Relaxed point defects in Ga2O3 (C2/m)

Each is one defect in a periodic cell, named by the atoms that it adds and removes. Nearby atoms may have rearranged, and its site needn't be the most stable one. Unless it was free, the lattice is the bulk crystal's, which may come from another functional.

Be in place of one Ga atom (BeGa31O48, charge -1), loosely relaxed in r2SCAN:
80
Lattice="7.5167 1.5195 -5.6365 -6.1286 7.5976 -0.0029 4.7404 7.5976 5.6423" pbc="T T T"
O 3.429 6.073 -5.269
Ga 5.385 3.007 -4.587
Ga 5.323 6.062 -4.586
O 1.149 7.753 -4.257
O 7.281 2.879 -4.249
Ga 8.195 4.441 -3.981
Ga 2.056 6.188 -3.992
Be 2.021 9.115 -3.971
O 4.898 1.52 -3.429
O 4.996 4.529 -3.437
O 4.989 7.565 -3.416
O 2.481 9.115 -2.357
O 2.541 3.038 -2.182
O 2.557 6.075 -2.221
O 8.676 7.59 -2.209
O 2.56 12.155 -2.211
Ga 5.433 4.55 -1.657
Ga -0.729 6.089 -1.656
Ga -0.711 9.113 -1.673
Ga 5.45 10.634 -1.653
Ga 5.448 7.589 -1.649
O 0.282 4.575 -1.375
O 6.429 6.066 -1.355
O 0.276 7.595 -1.36
O 6.436 9.112 -1.356
O 6.434 12.158 -1.362
O 0.283 10.629 -1.35
Ga 2.209 7.641 -1.149
Ga 2.217 10.586 -1.142
Ga 2.175 1.499 -0.977
Ga 2.195 4.569 -1.043
Ga 8.339 6.072 -1.034
Ga 8.345 9.12 -1.042
O 4.091 4.568 -0.359
O 4.087 7.611 -0.373
O 10.215 9.117 -0.371
O 4.092 10.626 -0.373
O 4.108 13.685 -0.358
O -2.05 6.076 -0.338
O -2.046 9.115 -0.347
O 2.034 6.083 0.347
O 2.039 9.113 0.322
O 2.035 3.04 0.365
O -4.173 7.597 0.446
O 8.184 7.597 0.365
O 8.184 10.649 0.358
O 2.049 12.161 0.355
Ga 3.919 6.091 1.037
Ga 3.928 9.122 1.033
Ga -2.199 10.638 1.036
Ga 3.929 12.164 1.031
Ga -2.291 7.593 1.078
Ga 3.993 15.224 1.057
O -0.282 4.497 1.368
O 5.842 6.099 1.373
O -0.326 7.579 1.38
O 5.849 9.144 1.373
O -0.288 10.648 1.379
O 5.842 12.202 1.372
Ga 0.682 6.048 1.644
Ga 0.687 9.1 1.629
Ga 6.851 7.62 1.683
Ga 6.85 10.678 1.675
Ga 0.716 12.17 1.669
O 3.578 4.565 2.195
O 3.583 7.609 2.203
O -2.533 9.138 2.218
O 3.571 10.646 2.19
O 3.593 13.694 2.197
O 1.164 9.12 3.415
O 1.174 12.179 3.452
O 1.155 15.197 3.468
Ga 4.055 7.6 3.987
Ga 4.045 10.649 3.964
Ga -2.085 12.148 3.961
O 5.027 9.13 4.255
O -1.1 13.666 4.252
Ga 0.83 10.641 4.596
Ga 0.784 13.703 4.67
O 2.72 10.627 5.28

Be in place of one Ga atom (BeGa31O48, charge +1), loosely relaxed in r2SCAN:
80
Lattice="7.5167 1.5195 -5.6365 -6.1286 7.5976 -0.0029 4.7404 7.5976 5.6423" pbc="T T T"
O 3.453 6.081 -5.28
Ga 5.406 3.028 -4.592
Ga 5.35 6.071 -4.601
O 7.33 2.94 -4.346
Be 2.143 9.298 -4.339
Ga 8.225 4.491 -3.965
Ga 2.218 6.096 -3.921
O 1.429 7.857 -3.904
O 4.982 1.528 -3.418
O 4.999 4.541 -3.448
O 4.973 7.582 -3.435
O 2.164 8.604 -2.812
O 2.576 3.023 -2.207
O 2.609 5.995 -2.156
O 8.697 7.612 -2.191
O 2.54 12.155 -2.17
Ga 5.404 4.567 -1.663
Ga 5.439 7.604 -1.668
Ga 5.439 10.644 -1.667
Ga -0.714 6.063 -1.625
Ga -0.672 9.105 -1.647
O 0.291 4.544 -1.385
O 6.428 9.126 -1.367
O 0.321 10.645 -1.408
O 6.44 12.153 -1.367
O 6.41 6.08 -1.337
O 0.276 7.568 -1.298
Ga 2.166 7.504 -1.051
Ga 2.209 1.509 -1.042
Ga 2.194 4.503 -1.017
Ga 8.32 6.123 -1.038
Ga 8.334 9.149 -1.049
Ga 2.122 10.818 -0.868
O 4.04 7.654 -0.418
O 4.043 10.644 -0.406
O 4.1 4.556 -0.332
O -2.045 6.081 -0.336
O -2.02 9.121 -0.35
O 10.236 9.084 -0.33
O 4.105 13.724 -0.31
O 2.007 9.146 0.223
O -4.128 7.64 0.344
O 8.203 10.64 0.35
O 2.047 3.036 0.361
O 2.029 6.065 0.374
O 8.118 7.617 0.364
O 2.034 12.248 0.43
Ga 3.922 9.136 1.006
Ga -2.202 10.631 1.05
Ga 3.894 6.069 1.056
Ga -2.247 7.601 1.054
Ga 3.968 12.209 1.074
Ga 3.802 15.243 1.064
O 5.822 9.17 1.338
O -0.271 4.521 1.389
O 5.786 6.111 1.407
O -0.308 7.597 1.4
O -0.275 10.644 1.35
O 5.882 12.221 1.367
Ga 0.703 9.11 1.638
Ga 0.679 6.065 1.676
Ga 6.777 7.638 1.676
Ga 6.863 10.668 1.657
Ga 0.653 12.192 1.709
O 3.581 4.553 2.234
O 3.551 7.62 2.178
O -2.593 9.119 2.214
O 3.563 10.663 2.16
O 3.667 13.74 2.217
O 1.208 9.129 3.41
O 1.177 15.189 3.425
O 1.169 12.185 3.46
Ga 4.041 10.623 3.944
Ga 4.032 7.594 3.961
Ga -2.078 12.155 4.001
O 5.041 9.109 4.195
O -1.126 13.682 4.403
Ga 0.841 10.64 4.598
Ga 0.809 13.705 4.628
O 2.73 10.627 5.275

Be in place of one Ga atom (BeGa31O48, charge +3), loosely relaxed in r2SCAN:
80
Lattice="7.5167 1.5195 -5.6365 -6.1286 7.5976 -0.0029 4.7404 7.5976 5.6423" pbc="T T T"
O 3.467 6.074 -5.363
Ga 5.365 6.092 -4.682
Ga 5.104 3.015 -4.624
O 7.144 3.079 -4.077
O 1.658 9.516 -3.9
Ga 2.627 5.61 -3.84
Be 3.471 9.292 -3.701
O 4.937 1.497 -3.463
O 4.678 4.624 -3.451
O 4.833 7.672 -3.486
O 2.563 9.159 -2.314
O 2.532 2.969 -2.204
O 8.693 7.57 -2.168
O 2.591 12.148 -2.164
O 2.515 6.059 -2.141
Ga 5.341 4.563 -1.68
Ga -0.606 6.049 -1.716
Ga 5.392 7.59 -1.708
Ga -0.683 9.131 -1.705
Ga 5.381 10.613 -1.682
Ga 5.393 13.657 -1.654
O 0.295 10.674 -1.476
O 6.393 12.121 -1.451
O 6.371 6.06 -1.433
O 0.322 7.616 -1.432
O 6.392 9.105 -1.431
O 0.289 4.498 -1.347
Ga 8.268 9.104 -1.078
Ga 2.181 1.442 -1.042
Ga 2.171 4.48 -1.011
Ga 8.273 6.065 -1.024
Ga 2.164 7.566 -1.003
Ga 2.17 10.696 -0.963
O -1.947 6.017 -0.413
O 4.033 7.618 -0.409
O -1.988 9.115 -0.374
O 4.07 10.635 -0.358
O 4.046 4.511 -0.347
O 10.172 9.077 -0.308
O 4.074 13.696 -0.322
O -3.954 7.546 0.34
O 8.037 7.566 0.342
O 2.006 9.132 0.301
O 8.057 10.602 0.328
O 2.025 2.964 0.361
O 2.01 6.039 0.358
O 2.013 12.168 0.378
Ga -2.005 7.539 0.812
Ga 3.875 9.094 1.042
Ga -2.219 10.594 1.031
Ga 3.981 12.169 1.04
Ga 3.695 15.196 0.99
Ga 3.867 6.031 1.061
O -0.309 4.536 1.436
O 5.75 6.006 1.373
O -0.235 7.576 1.374
O 5.75 9.029 1.358
O -0.333 10.577 1.371
O 5.925 12.14 1.383
Ga 0.814 3.119 1.719
Ga 0.734 6.054 1.706
Ga 6.724 7.519 1.673
Ga 0.73 9.108 1.67
Ga 6.729 10.509 1.675
Ga 0.654 12.115 1.664
O 3.494 4.489 2.21
O 3.514 7.567 2.212
O -2.784 8.927 2.185
O 3.589 10.643 2.194
O 3.685 13.721 2.164
O 1.215 9.1 3.432
O 1.173 12.149 3.423
O 1.151 15.15 3.413
Ga 3.999 7.557 4.001
Ga 4.024 10.582 3.976
O 4.993 9.066 4.366
O -1.144 13.646 4.386
Ga 0.781 10.622 4.526
Ga 0.789 13.672 4.594
O 2.71 10.566 5.338

Be in place of one Ga atom (BeGa31O48, atomic moments summing to 0.9 μB), loosely relaxed in r2SCAN:
80
Lattice="7.5167 1.5195 -5.6365 -6.1286 7.5976 -0.0029 4.7404 7.5976 5.6423" pbc="T T T"
O 3.435 6.073 -5.269
Ga 5.37 3.011 -4.595
Ga 5.323 6.062 -4.582
O 7.3 2.875 -4.258
O 1.169 7.756 -4.266
Be 2.064 9.114 -4.061
Ga 8.21 4.462 -3.975
Ga 2.071 6.165 -3.99
O 4.932 1.518 -3.427
O 5.009 4.524 -3.436
O 4.972 7.572 -3.409
O 2.457 9.114 -2.391
O 2.543 3.032 -2.185
O 2.555 6.078 -2.218
O 8.683 7.588 -2.202
O 2.557 12.147 -2.204
Ga 5.434 4.548 -1.653
Ga -0.718 9.11 -1.659
Ga 5.461 10.632 -1.652
Ga -0.718 6.086 -1.646
Ga 5.463 7.586 -1.646
O 0.287 4.569 -1.369
O 0.288 7.601 -1.362
O 0.289 10.621 -1.355
O 6.439 12.155 -1.363
O 6.432 6.061 -1.348
O 6.441 9.111 -1.348
Ga 2.202 7.609 -1.106
Ga 2.203 10.616 -1.096
Ga 2.181 1.499 -0.984
Ga 2.197 4.562 -1.042
Ga 8.34 6.073 -1.03
Ga 8.347 9.119 -1.04
O 4.089 4.564 -0.358
O 4.081 7.62 -0.387
O 10.222 9.112 -0.362
O 4.084 10.613 -0.386
O 4.108 13.682 -0.352
O -2.046 6.077 -0.334
O -2.048 9.11 -0.34
O 2.036 9.112 0.309
O 2.038 3.035 0.365
O 2.037 6.077 0.353
O -4.166 7.595 0.436
O 8.184 7.597 0.371
O 8.185 10.643 0.36
O 2.049 12.163 0.366
Ga 3.92 6.083 1.039
Ga 3.929 9.121 1.033
Ga -2.202 10.635 1.044
Ga 3.93 12.165 1.04
Ga -2.274 7.589 1.072
Ga 3.978 15.217 1.052
O -0.283 4.502 1.374
O 5.834 6.096 1.379
O -0.319 7.578 1.378
O 5.843 9.141 1.377
O -0.291 10.641 1.376
O 5.843 12.196 1.366
Ga 0.691 9.1 1.634
Ga 0.688 6.049 1.653
Ga 6.844 7.617 1.679
Ga 6.848 10.671 1.673
Ga 0.706 12.168 1.672
O 3.575 4.561 2.201
O 3.581 7.606 2.201
O -2.554 9.124 2.224
O 3.573 10.642 2.19
O 3.614 13.699 2.205
O 1.175 9.116 3.417
O 1.176 12.178 3.452
O 1.15 15.195 3.465
Ga 4.048 7.594 3.981
Ga 4.043 10.648 3.965
Ga -2.087 12.14 3.965
O 5.019 9.124 4.292
O -1.107 13.663 4.291
Ga 0.833 10.637 4.595
Ga 0.795 13.696 4.663
O 2.722 10.623 5.286

Be in place of one Ga atom (BeGa31O48, charge +2, atomic moments summing to 0.9 μB), loosely relaxed in r2SCAN:
80
Lattice="7.5167 1.5195 -5.6365 -6.1286 7.5976 -0.0029 4.7404 7.5976 5.6423" pbc="T T T"
O 3.456 6.082 -5.279
Ga 5.368 3.036 -4.613
Ga 5.348 6.072 -4.604
O 7.333 2.944 -4.362
Be 2.174 9.302 -4.369
Ga 8.242 4.513 -3.954
Ga 2.238 6.064 -3.907
O 1.474 7.854 -3.911
O 5.011 1.524 -3.425
O 5 4.535 -3.448
O 4.953 7.589 -3.435
O 2.213 8.601 -2.843
O 2.571 3.02 -2.215
O 8.7 7.618 -2.191
O 2.545 12.151 -2.164
O 2.609 6.006 -2.139
Ga 5.408 4.563 -1.658
Ga 5.43 7.601 -1.662
Ga 5.429 10.649 -1.667
Ga -0.706 6.071 -1.628
Ga -0.661 9.113 -1.64
O 0.294 4.548 -1.379
O 6.414 9.128 -1.371
O 0.338 10.646 -1.42
O 6.435 12.155 -1.366
O 6.41 6.079 -1.349
O 0.297 7.577 -1.314
Ga 8.318 9.151 -1.058
Ga 2.233 1.508 -1.05
Ga 2.201 4.5 -1.011
Ga 8.314 6.131 -1.043
Ga 2.169 7.491 -0.996
Ga 2.128 10.821 -0.838
O 4.038 7.659 -0.41
O -2.009 9.123 -0.356
O 4.043 10.645 -0.4
O 4.1 4.549 -0.329
O -2.04 6.08 -0.341
O 10.227 9.088 -0.324
O 4.1 13.727 -0.309
O 2.006 9.148 0.235
O -4.11 7.649 0.313
O 8.186 10.635 0.349
O 2.046 3.032 0.357
O 2.032 6.058 0.387
O 8.101 7.624 0.355
O 2.033 12.249 0.43
Ga -2.242 7.603 1.043
Ga 3.919 9.139 1.006
Ga -2.196 10.629 1.05
Ga 3.768 15.238 1.04
Ga 3.895 6.059 1.071
Ga 3.971 12.217 1.074
O -0.275 4.522 1.387
O 5.782 6.099 1.401
O -0.307 7.591 1.381
O 5.807 9.163 1.362
O -0.276 10.643 1.351
O 5.877 12.222 1.375
Ga 0.696 9.11 1.645
Ga 6.844 10.661 1.65
Ga 0.68 6.065 1.681
Ga 6.763 7.628 1.662
Ga 0.65 12.186 1.712
O 3.568 4.546 2.235
O 3.549 7.622 2.187
O -2.595 9.112 2.207
O 3.561 10.668 2.167
O 3.665 13.752 2.214
O 1.209 9.128 3.41
O 1.173 15.193 3.41
O 1.174 12.182 3.461
Ga 4.029 10.639 3.946
Ga 4.02 7.586 3.965
Ga -2.081 12.154 4.002
O 5.027 9.113 4.263
O -1.124 13.683 4.4
Ga 0.831 10.638 4.592
Ga 0.813 13.702 4.618
O 2.723 10.623 5.278

Fe in place of one Ga atom (FeGa31O48, charge -1, atomic moments summing to 3.8 μB), loosely relaxed in r2SCAN:
80
Lattice="7.5167 1.5195 -5.6365 -6.1286 7.5976 -0.0029 4.7404 7.5976 5.6423" pbc="T T T"
O 3.417 6.083 -5.288
Ga 5.318 3.038 -4.589
Ga 5.306 6.076 -4.596
O 7.172 3.055 -4.275
O 1.045 7.584 -4.277
Ga 8.195 4.516 -3.983
Ga 2.07 6.124 -3.978
Fe 2.229 9.12 -3.942
O 4.897 1.52 -3.439
O 4.919 4.57 -3.431
O 4.952 7.602 -3.441
O 2.57 3.046 -2.202
O 2.56 6.086 -2.196
O 8.687 7.598 -2.212
O 2.561 12.151 -2.208
O 2.58 9.118 -2.087
Ga 5.418 4.562 -1.668
Ga -0.694 6.074 -1.681
Ga 5.409 7.599 -1.663
Ga -0.678 9.121 -1.698
Ga 5.41 10.628 -1.666
O 0.305 4.558 -1.374
O 6.418 6.083 -1.38
O 0.29 7.593 -1.362
O 6.418 9.114 -1.375
O 0.29 10.649 -1.362
O 6.415 12.146 -1.374
Ga 2.229 1.511 -1.062
Ga 8.332 6.075 -1.058
Ga 2.208 4.563 -1.043
Ga 2.201 7.601 -1.022
Ga 8.332 9.116 -1.047
Ga 2.201 10.637 -1.029
O 4.091 4.568 -0.351
O -2.014 6.054 -0.368
O -2.004 9.142 -0.373
O 10.204 9.117 -0.366
O 4.081 13.66 -0.369
O 4.101 7.592 -0.327
O 4.1 10.643 -0.333
O -4.018 7.599 0.239
O 8.165 7.592 0.337
O 2.037 3.041 0.353
O 2.036 6.081 0.365
O 2.035 9.118 0.408
O 8.162 10.641 0.354
O 2.035 12.156 0.354
Ga -2.209 7.596 1.011
Ga -2.209 10.636 1.034
Ga 3.933 12.16 1.046
Ga 3.931 15.199 1.046
Ga 3.924 6.081 1.061
Ga 3.923 9.12 1.07
O -0.302 4.548 1.375
O 5.836 6.08 1.365
O -0.307 7.594 1.377
O 5.838 9.131 1.371
O -0.304 10.644 1.384
O 5.837 12.167 1.383
Ga 6.832 7.606 1.64
Ga 0.686 6.067 1.655
Ga 0.681 9.118 1.675
Ga 6.837 10.654 1.668
Ga 0.702 12.159 1.66
O 3.566 4.557 2.205
O 3.585 7.596 2.229
O -2.561 9.112 2.192
O 3.571 10.646 2.216
O 3.538 13.665 2.201
O 1.162 9.121 3.442
O 1.171 12.153 3.432
O 1.199 15.193 3.391
Ga 4.058 7.598 4.012
Ga 4.043 10.636 3.991
Ga -2.091 12.151 3.977
O -1.082 13.664 4.244
O 5.053 9.124 4.252
Ga 0.806 10.641 4.603
Ga 0.83 13.685 4.58
O 2.692 10.648 5.275

Fe in place of one Ga atom (FeGa31O48, charge +1, atomic moments summing to 1.9 μB), loosely relaxed in r2SCAN:
80
Lattice="7.5167 1.5195 -5.6365 -6.1286 7.5976 -0.0029 4.7404 7.5976 5.6423" pbc="T T T"
O 3.43 6.092 -5.287
Ga 5.312 3.038 -4.594
Ga 5.311 6.064 -4.611
O 7.226 3.031 -4.269
O 1.099 7.608 -4.269
Ga 8.21 4.558 -3.975
Ga 2.083 6.08 -3.982
Ga 2.09 9.118 -3.952
O 5.004 7.678 -3.481
O 4.943 1.519 -3.432
O 4.952 4.568 -3.44
O 2.581 3.041 -2.2
O 2.583 6.086 -2.211
O 8.672 7.607 -2.215
O 2.58 9.12 -2.191
O 2.569 12.149 -2.208
Ga 5.418 4.558 -1.663
Ga -0.689 6.079 -1.667
Ga 5.425 7.613 -1.654
Ga -0.698 9.104 -1.67
Ga 5.42 10.612 -1.653
O 0.298 4.557 -1.367
O 6.413 6.086 -1.403
O 0.302 7.594 -1.364
O 6.432 9.114 -1.375
O 0.281 10.631 -1.371
O 6.413 12.139 -1.399
Ga 2.204 1.531 -1.055
Ga 2.208 4.567 -1.048
Ga 8.329 6.08 -1.047
Ga 2.209 7.596 -1.043
Ga 8.335 9.114 -1.032
Ga 2.193 10.638 -1.037
O 4.085 4.557 -0.35
O 4.09 7.597 -0.354
O 10.216 9.116 -0.351
O 4.084 10.627 -0.355
O 4.087 13.679 -0.353
O -2.029 6.117 -0.324
O -2.029 9.074 -0.321
O 2.032 12.155 0.349
O 2.045 3.02 0.361
O 2.024 6.086 0.359
O -4.009 7.595 0.417
O 8.162 7.593 0.357
O 2.021 9.104 0.362
O 8.166 10.643 0.353
Fe -2.188 7.596 0.996
Ga -2.203 10.646 1.036
Ga 3.921 12.154 1.046
Ga 3.922 15.195 1.043
Ga 3.923 6.077 1.057
Ga 3.923 9.115 1.058
O -0.372 7.597 1.332
O -0.308 4.554 1.363
O 5.832 6.079 1.381
O 5.835 9.12 1.383
O -0.307 10.644 1.373
O 5.833 12.158 1.372
Ga 0.684 6.068 1.654
Ga 6.83 7.6 1.673
Ga 0.683 9.128 1.656
Ga 6.833 10.639 1.665
Ga 0.703 12.16 1.661
O 3.558 4.546 2.21
O 3.568 7.593 2.209
O -2.512 9.03 2.158
O 3.567 10.635 2.206
O 3.565 13.677 2.208
O 1.157 9.099 3.42
O 1.188 12.151 3.437
O 1.171 15.193 3.456
Ga 4.037 7.592 3.982
Ga 4.047 10.628 3.977
Ga -2.092 12.153 3.98
O 5.044 9.106 4.286
O -1.088 13.673 4.282
Ga 0.811 10.622 4.584
Ga 0.814 13.66 4.581
O 2.701 10.636 5.275

Fe in place of one Ga atom (FeGa31O48, charge +3, atomic moments summing to 3.8 μB), loosely relaxed in r2SCAN:
80
Lattice="7.5167 1.5195 -5.6365 -6.1286 7.5976 -0.0029 4.7404 7.5976 5.6423" pbc="T T T"
O 3.447 6.113 -5.283
Ga 5.302 3.034 -4.6
Ga 5.311 6.033 -4.633
O 7.216 3.037 -4.284
O 1.091 7.608 -4.273
Ga 8.204 4.562 -3.982
Ga 2.085 6.081 -3.988
Ga 2.073 9.123 -3.948
O 5.011 7.723 -3.487
O 4.941 1.516 -3.427
O 4.947 4.568 -3.439
O 2.586 3.037 -2.201
O 2.593 6.091 -2.219
O 8.677 7.604 -2.219
O 2.589 9.124 -2.198
O 2.57 12.148 -2.216
Ga 5.42 4.551 -1.663
Ga -0.671 6.081 -1.666
Ga -0.685 9.095 -1.67
Ga 5.44 7.609 -1.619
Ga 5.434 10.615 -1.613
O 0.302 4.555 -1.355
O 6.417 6.081 -1.415
O 6.444 9.113 -1.391
O 0.279 10.625 -1.363
O 6.419 12.142 -1.402
O 0.311 7.593 -1.34
Ga 2.196 1.532 -1.06
Ga 2.214 4.571 -1.056
Ga 8.333 6.075 -1.041
Ga 2.219 7.601 -1.046
Ga 8.346 9.112 -1.026
Ga 2.192 10.638 -1.035
O 4.084 4.555 -0.356
O 4.091 7.598 -0.354
O 4.081 10.628 -0.356
O -2.028 6.166 -0.316
O -2.03 9.026 -0.31
O 10.214 9.115 -0.345
O 4.082 13.675 -0.348
O 8.164 10.649 0.347
O 2.026 12.151 0.348
O 2.06 3.003 0.371
O 2.03 6.084 0.355
O -4.013 7.595 0.424
O 8.156 7.593 0.354
O 2.025 9.104 0.36
Fe -2.192 7.596 1.027
Ga -2.204 10.678 1.019
Ga 3.913 12.155 1.044
Ga 3.913 15.193 1.037
Ga 3.917 6.079 1.054
Ga 3.917 9.117 1.056
O -0.374 7.596 1.344
O -0.324 4.563 1.355
O 5.823 6.079 1.369
O 5.831 9.122 1.364
O -0.327 10.634 1.376
O 5.832 12.161 1.36
Ga 0.697 6.059 1.649
Ga 0.695 9.137 1.65
Ga 6.823 7.599 1.665
Ga 6.832 10.64 1.661
Ga 0.693 12.159 1.654
O 3.551 4.547 2.217
O 3.564 7.594 2.214
O -2.507 8.984 2.155
O 3.566 10.636 2.208
O 3.563 13.679 2.216
O 1.164 9.095 3.415
O 1.189 12.152 3.432
O 1.159 15.194 3.454
Ga 4.033 7.592 3.989
Ga 4.051 10.628 3.978
Ga -2.098 12.154 3.99
O 5.042 9.104 4.299
O -1.094 13.673 4.302
Ga 0.818 10.622 4.578
Ga 0.806 13.659 4.571
O 2.699 10.639 5.268

Fe in place of one Ga atom (FeGa31O48, charge -3, atomic moments summing to 3.9 μB), loosely relaxed in r2SCAN:
80
Lattice="7.5167 1.5195 -5.6365 -6.1286 7.5976 -0.0029 4.7404 7.5976 5.6423" pbc="T T T"
O 3.404 6.043 -5.302
Ga 5.32 3.029 -4.594
Ga 5.307 6.069 -4.587
O 7.229 3.036 -4.253
O 1.095 7.598 -4.259
Ga 8.238 4.556 -3.969
Ga 2.099 6.077 -3.977
Ga 2.122 9.114 -3.985
O 4.953 1.515 -3.439
O 4.949 4.531 -3.433
O 4.866 7.479 -3.395
O 2.561 3.046 -2.215
O 2.549 6.075 -2.198
O 8.712 7.593 -2.193
O 2.569 9.113 -2.2
O 2.564 12.164 -2.193
Ga 5.431 4.559 -1.661
Ga -0.718 6.071 -1.656
Ga 5.409 7.585 -1.675
Ga -0.714 9.127 -1.66
Ga 5.409 10.639 -1.683
O 0.304 4.556 -1.39
O 6.434 6.076 -1.354
O 0.287 7.599 -1.378
O 6.416 9.113 -1.382
O 0.314 10.64 -1.384
O 6.431 12.149 -1.368
Ga 2.23 1.516 -1.04
Ga 2.206 4.557 -1.048
Ga 8.337 6.08 -1.037
Ga 2.197 7.596 -1.044
Ga 8.331 9.116 -1.05
Ga 2.214 10.636 -1.05
O 4.098 4.583 -0.352
O -2.043 5.953 -0.383
O -2.042 9.237 -0.389
O 4.091 7.602 -0.339
O 10.232 9.11 -0.346
O 4.096 10.636 -0.338
O 4.102 13.674 -0.347
O 2.016 3.066 0.331
O 2.036 6.08 0.347
O -4.147 7.594 0.289
O 8.169 7.598 0.349
O 2.039 9.125 0.346
O 8.164 10.623 0.348
O 2.038 12.158 0.352
Ga 3.924 6.088 1.043
Ga 3.924 9.119 1.047
Ga -2.21 10.638 1.038
Ga 3.922 12.154 1.048
Ga 3.93 15.194 1.047
Fe -2.207 7.595 1.063
O -0.293 4.55 1.392
O 5.832 6.086 1.381
O -0.252 7.598 1.395
O 5.83 9.115 1.379
O -0.295 10.641 1.379
O 5.826 12.157 1.378
Ga 0.711 6.074 1.668
Ga 6.845 7.601 1.668
Ga 0.712 9.12 1.664
Ga 6.831 10.638 1.657
Ga 0.704 12.16 1.661
O 3.56 4.578 2.198
O 3.558 7.602 2.207
O -2.658 9.23 2.236
O 3.559 10.636 2.208
O 3.565 13.676 2.2
O 1.194 9.117 3.439
O 1.175 12.144 3.43
O 1.216 15.191 3.428
Ga 4.05 7.591 3.981
Ga 4.042 10.631 3.984
Ga -2.086 12.148 3.967
O 5.054 9.114 4.247
O -1.076 13.665 4.244
Ga 0.819 10.631 4.594
Ga 0.841 13.672 4.604
O 2.712 10.608 5.295

Fe in place of one Ga atom (FeGa31O48, charge -2, atomic moments summing to 4.6 μB), loosely relaxed in r2SCAN:
80
Lattice="7.5167 1.5195 -5.6365 -6.1286 7.5976 -0.0029 4.7404 7.5976 5.6423" pbc="T T T"
O 3.413 6.085 -5.291
Ga 5.313 3.034 -4.589
Ga 5.301 6.07 -4.595
O 7.163 3.039 -4.27
O 1.036 7.601 -4.27
Ga 8.191 4.5 -3.983
Ga 2.069 6.143 -3.976
Fe 2.263 9.12 -3.93
O 4.879 1.519 -3.439
O 4.913 4.565 -3.431
O 4.948 7.6 -3.446
O 2.573 3.051 -2.202
O 2.565 6.092 -2.195
O 8.689 7.594 -2.214
O 2.565 12.149 -2.209
O 2.604 9.119 -2.079
Ga 5.417 4.561 -1.667
Ga -0.694 6.078 -1.682
Ga 5.403 7.598 -1.665
Ga -0.682 9.122 -1.703
Ga 5.403 10.625 -1.668
O 0.307 4.562 -1.375
O 6.419 6.082 -1.384
O 0.297 7.597 -1.369
O 6.418 9.112 -1.38
O 0.296 10.646 -1.37
O 6.415 12.142 -1.378
Ga 2.231 1.514 -1.064
Ga 8.333 6.074 -1.059
Ga 8.331 9.114 -1.052
Ga 2.211 4.566 -1.045
Ga 2.206 7.603 -1.018
Ga 2.204 10.639 -1.025
O -2.012 6.054 -0.366
O -2.003 9.14 -0.372
O 10.201 9.118 -0.366
O 4.082 13.662 -0.366
O 4.092 4.566 -0.348
O 4.105 7.59 -0.318
O 4.103 10.647 -0.325
O -4.016 7.599 0.233
O 8.161 7.592 0.331
O 8.157 10.642 0.347
O 2.034 3.038 0.351
O 2.034 6.079 0.362
O 2.034 9.119 0.405
O 2.033 12.156 0.351
Ga -2.204 7.594 1.009
Ga -2.213 10.636 1.035
Ga 3.933 12.164 1.047
Ga 3.927 15.202 1.043
Ga 3.923 6.083 1.064
Ga 3.923 9.122 1.074
O -0.306 4.538 1.376
O 5.834 6.081 1.369
O -0.305 7.587 1.373
O 5.838 9.137 1.375
O -0.306 10.642 1.38
O 5.838 12.179 1.389
Ga 6.834 7.609 1.64
Ga 0.687 6.056 1.655
Ga 0.68 9.114 1.672
Ga 6.84 10.662 1.667
Ga 0.702 12.159 1.66
O 3.564 4.557 2.205
O 3.584 7.599 2.233
O -2.564 9.109 2.187
O 3.569 10.65 2.217
O 3.531 13.668 2.201
O 1.163 9.12 3.439
O 1.171 12.149 3.432
O 1.198 15.193 3.393
Ga 4.06 7.599 4.016
Ga 4.042 10.64 3.992
Ga -2.092 12.15 3.977
O -1.08 13.663 4.247
O 5.056 9.127 4.254
Ga 0.805 10.638 4.601
Ga 0.832 13.683 4.577
O 2.692 10.647 5.278

Fe in place of one Ga atom (FeGa31O48, atomic moments summing to 4.8 μB), relaxed in r2SCAN:
80
Lattice="7.5167 1.5195 -5.6365 -6.1286 7.5976 -0.0029 4.7404 7.5976 5.6423" pbc="T T T"
O 3.423 6.073 -5.284
Ga 5.311 3.037 -4.594
Ga 5.315 6.069 -4.607
O 7.217 3.044 -4.263
O 1.086 7.595 -4.265
Ga 8.218 4.561 -3.973
Ga 2.085 6.077 -3.982
Ga 2.079 9.118 -3.985
O 4.951 1.518 -3.438
O 4.953 4.556 -3.438
O 4.95 7.572 -3.417
O 2.562 3.04 -2.207
O 2.563 6.078 -2.208
O 8.697 7.594 -2.198
O 2.566 9.115 -2.212
O 2.567 12.154 -2.204
Ga 5.43 4.551 -1.666
Ga -0.705 6.072 -1.665
Ga -0.707 9.113 -1.666
Ga 5.434 7.586 -1.644
Ga 5.434 10.639 -1.641
O 0.299 4.555 -1.377
O 6.43 6.068 -1.369
O 0.291 7.593 -1.371
O 6.427 9.112 -1.379
O 0.298 10.63 -1.379
O 6.427 12.158 -1.368
Ga 2.202 7.596 -1.054
Ga 2.204 10.633 -1.05
Ga 2.207 1.518 -1.043
Ga 2.206 4.559 -1.049
Ga 8.336 6.075 -1.04
Ga 8.337 9.117 -1.042
O 4.094 4.563 -0.359
O -2.043 6.043 -0.371
O 4.091 7.598 -0.352
O -2.043 9.148 -0.37
O 10.222 9.116 -0.351
O 4.09 10.633 -0.35
O 4.092 13.673 -0.354
O 2.041 6.077 0.349
O -4.12 7.595 0.334
O 2.04 9.116 0.348
O 2.036 3.042 0.357
O 8.165 7.597 0.356
O 8.163 10.635 0.355
O 2.035 12.153 0.354
Ga 3.927 6.081 1.045
Ga 3.925 9.116 1.049
Ga -2.201 10.643 1.03
Ga 3.919 12.153 1.048
Ga 3.922 15.193 1.045
Fe -2.202 7.596 1.091
O -0.296 4.562 1.375
O 5.834 6.083 1.373
O -0.272 7.596 1.381
O 5.834 9.117 1.37
O -0.295 10.635 1.372
O 5.828 12.154 1.373
Ga 0.718 6.072 1.664
Ga 6.833 7.6 1.668
Ga 0.715 9.123 1.66
Ga 6.828 10.638 1.664
Ga 0.698 12.159 1.66
O 3.566 4.56 2.2
O 3.562 7.597 2.205
O -2.567 9.138 2.222
O 3.561 10.633 2.206
O 3.562 13.673 2.202
O 1.177 9.116 3.436
O 1.169 12.152 3.432
O 1.182 15.194 3.434
Ga 4.041 7.594 3.978
Ga 4.044 10.633 3.978
Ga -2.091 12.154 3.971
O 5.039 9.114 4.262
O -1.094 13.671 4.26
Ga 0.818 10.636 4.591
Ga 0.817 13.674 4.594
O 2.705 10.629 5.281
